Relaxed surfaces of PrEuRuH6 (F-43m)

Miller indices refer to the conventional cell with roughly a = 7.4 Å. A slab's termination, or an adsorbate's site, needn't be the most stable one. Unless it was free, the lattice is the bulk crystal's, which may come from another functional.

A (111) slab (2 Eu, 12 H, 2 Pr and 2 Ru atoms, net moment 14.7 μB), relaxed in RPBE with the first 9 atoms held:
18
Lattice="5.3143 0 0 -2.6572 4.6024 0 0 0 22.0687" pbc="T T F"
H 1.251 0.722 6.607
H 4.063 0.722 6.607
H 2.657 3.158 6.607
Pr 0 3.068 6.777
Ru 0 0 7.582
H 0 1.427 8.624
H -1.422 3.889 8.624
H 1.422 3.889 8.624
Eu 2.657 1.534 8.7
Pr 0 0 10.853
H 2.657 0.099 10.962
H 1.414 2.252 10.962
H 3.9 2.252 10.962
Ru 2.657 1.534 11.961
H 1.415 0.817 12.956
H 3.9 0.817 12.956
H 2.657 2.969 12.956
Eu 0 3.068 12.985

A (111) slab with H added as an adsorbate (2 Eu, 13 H, 2 Pr and 2 Ru atoms, net moment 14.6 μB), relaxed in RPBE with the first 9 atoms held:
19
Lattice="5.3143 0 0 -2.6572 4.6024 0 0 0 22.0687" pbc="T T F"
H 1.415 0.817 6.617
H 3.899 0.817 6.617
H 2.657 2.968 6.617
Eu 0 3.068 6.585
Ru 2.657 1.534 7.613
H 2.657 0.107 8.624
H 1.422 2.248 8.624
H 3.893 2.248 8.624
Pr 0 0 8.7
H 0 1.423 10.936
Eu 2.657 1.534 10.903
H -1.424 3.891 10.937
H 1.425 3.89 10.937
Ru 0 0 11.926
H 1.227 0.709 12.933
H 4.088 0.709 12.932
H 2.657 3.186 12.933
Pr -0.001 3.068 13.23
H -0.005 3.073 15.289

A (111) slab (3 Eu, 18 H, 3 Pr and 3 Ru atoms, net moment 22.6 μB), relaxed in r2SCAN with the first 9 atoms held:
27
Lattice="5.25 0 0 -2.625 4.5467 0 0 0 26.2766" pbc="T T F"
H 0 1.415 12.138
Eu 2.625 1.516 12.067
H -1.4 3.839 12.138
H 1.4 3.839 12.138
Ru 0 0 13.138
H 1.225 0.708 14.139
H 4.025 0.708 14.139
H 2.625 3.132 14.139
Pr 0 3.031 14.21
Eu 0 3.031 7.755
H 1.388 0.801 7.869
H 3.862 0.801 7.869
H 2.625 2.944 7.869
Ru 2.625 1.516 8.851
H 2.625 0.085 9.829
H 1.386 2.231 9.829
H 3.864 2.231 9.829
Pr 0 0 9.92
Eu 0 0 16.329
H -1.231 2.32 16.467
H 1.231 2.32 16.467
H 0 4.453 16.467
Ru 0 3.031 17.469
Pr 2.625 1.516 18.341
H 0 1.594 18.429
H -1.244 3.75 18.429
H 1.244 3.75 18.429

A (331) slab (6 Eu, 36 H, 6 Pr and 6 Ru atoms, net moment 46.1 μB), relaxed in r2SCAN with the first 26 atoms held:
54
Lattice="5.25 0 0 2.625 11.4422 0 0 0 26.4622" pbc="T T F"
Pr 2.625 4.216 11.102
H 5.25 4.335 11.074
H 3.85 9.957 11.187
H 6.65 9.957 11.187
H 4.025 6.303 11.869
H 6.475 6.303 11.869
H 5.25 0.482 11.982
Eu 2.625 0.602 11.954
Ru 2.625 10.238 12.379
Pr 5.25 8.431 12.805
H 2.625 8.551 12.777
H 1.4 2.73 12.89
H 3.85 2.73 12.89
H 3.85 10.519 13.572
H 6.65 10.519 13.572
H 2.625 4.698 13.685
Eu 5.25 4.818 13.657
Ru 2.625 3.011 14.083
Pr 5.25 1.204 14.509
H 2.625 1.324 14.48
H 4.025 6.945 14.593
H 6.475 6.945 14.593
H 1.4 3.292 15.276
H 3.85 3.292 15.276
H 5.25 8.913 15.389
Eu 2.625 9.033 15.36
H 1.394 1.599 7.933
H 3.857 1.599 7.933
Eu 5.25 3.653 8.521
H 2.625 3.55 8.625
Ru 2.625 1.89 9.101
Pr 5.25 0.118 9.404
H 2.625 0.2 9.448
H 4.023 5.726 9.506
H 6.477 5.726 9.506
Eu 2.625 7.835 10.091
H 1.358 2.159 10.243
H 3.892 2.159 10.243
H 5.25 7.694 10.335
Ru 5.25 6.008 10.696
Ru 5.25 7.226 15.792
Pr 2.625 5.495 16.178
H 5.25 5.536 16.158
H 3.889 11.15 16.201
H 6.611 11.15 16.201
H 5.25 1.64 17.027
H 4.015 7.531 16.969
H 6.485 7.531 16.969
Eu 2.625 1.916 17.236
Ru 2.625 11.395 17.364
Pr 5.25 9.766 17.689
H 2.625 9.725 17.813
H 1.232 0.219 18.536
H 4.019 0.219 18.536

A (110) slab (4 Eu, 24 H, 4 Pr and 4 Ru atoms, net moment 31.1 μB), relaxed in r2SCAN:
36
Lattice="5.25 0 0 0 7.4247 0 0 0 25.886" pbc="T T F"
H 1.42 1.829 7.941
H 3.83 1.829 7.941
Eu 0 3.758 8.769
Pr 0 0.117 9.039
H 2.625 0.124 9.122
H 2.625 3.567 9.083
Ru 2.625 1.845 9.168
H 1.366 1.861 10.344
H 3.884 1.861 10.344
H 1.229 5.566 10.346
H 4.021 5.566 10.346
Pr 2.625 3.699 11.59
H 0 3.831 11.562
Ru 0 5.557 11.56
H 0 7.294 11.595
Eu 2.625 7.407 11.674
H 1.212 5.555 12.804
H 4.038 5.555 12.804
H 1.413 1.843 13.082
H 3.837 1.843 13.082
Eu 0 3.695 14.212
H 2.625 0.119 14.324
Ru 2.625 1.845 14.326
H 2.625 3.582 14.291
Pr 0 7.411 14.296
H 1.396 1.854 15.54
H 3.854 1.854 15.54
H 1.259 5.574 15.542
H 3.991 5.574 15.542
Ru 0 5.557 16.718
H 0 3.837 16.764
Pr 2.625 3.83 16.847
H 0 7.279 16.803
Eu 2.625 0.046 17.117
H 1.205 5.542 17.945
H 4.045 5.542 17.945

A (211) slab (7 Eu, 42 H, 7 Pr and 7 Ru atoms, net moment 53.3 μB), relaxed in r2SCAN with the first 27 atoms held:
63
Lattice="5.25 0 0 0 12.8599 0 0 0 26.8764" pbc="T T F"
H 0 8.644 11.418
Eu 2.625 2.143 11.519
Ru 2.625 5.358 11.519
Pr 2.625 8.573 11.519
H 0 2.072 11.619
H 1.4 6.359 12.226
H 3.85 6.359 12.226
H 1.225 0.071 12.327
H 4.025 0.071 12.327
H 2.625 4.358 12.934
Ru 0 1.072 13.034
Pr 0 4.287 13.034
Eu 0 10.717 13.034
H 2.625 10.646 13.135
H 1.225 2.072 13.742
H 4.025 2.072 13.742
H 1.4 8.644 13.842
H 3.85 8.644 13.842
H 0 0.071 14.449
Pr 2.625 0 14.55
Eu 2.625 6.43 14.55
Ru 2.625 9.645 14.55
H 0 6.359 14.65
H 1.4 10.646 15.257
H 3.85 10.646 15.257
H 1.225 4.358 15.358
H 4.025 4.358 15.358
H 1.423 12.632 7.927
H 3.827 12.632 7.927
Eu 2.625 10.56 8.383
H 0 10.482 8.556
Ru 2.625 0.684 8.77
H 1.227 8.53 9.324
H 4.023 8.53 9.324
H 1.444 1.773 9.38
H 3.806 1.773 9.38
Eu 0 6.315 9.933
Pr 0 12.803 9.887
Ru 0 9.542 9.994
H 2.625 6.33 10.094
H 2.625 12.617 10.107
H 1.236 10.555 10.643
H 4.014 10.555 10.643
H 1.4 4.357 10.854
H 3.851 4.357 10.854
Eu 0 2.142 16.022
H 2.625 8.647 15.976
Ru 0 5.364 16.067
H 2.625 2.116 16.159
Pr 0 8.559 16.206
H 1.418 0.059 16.782
H 3.832 0.059 16.782
H 1.238 6.353 16.761
H 4.012 6.353 16.761
Pr 2.625 4.261 17.387
Ru 2.625 1.067 17.542
H 0 4.335 17.46
Eu 2.625 10.618 17.582
H 0 10.561 17.773
H 1.403 2.071 18.238
H 3.847 2.071 18.238
Pr 0 12.816 18.684
H 2.625 12.831 18.912
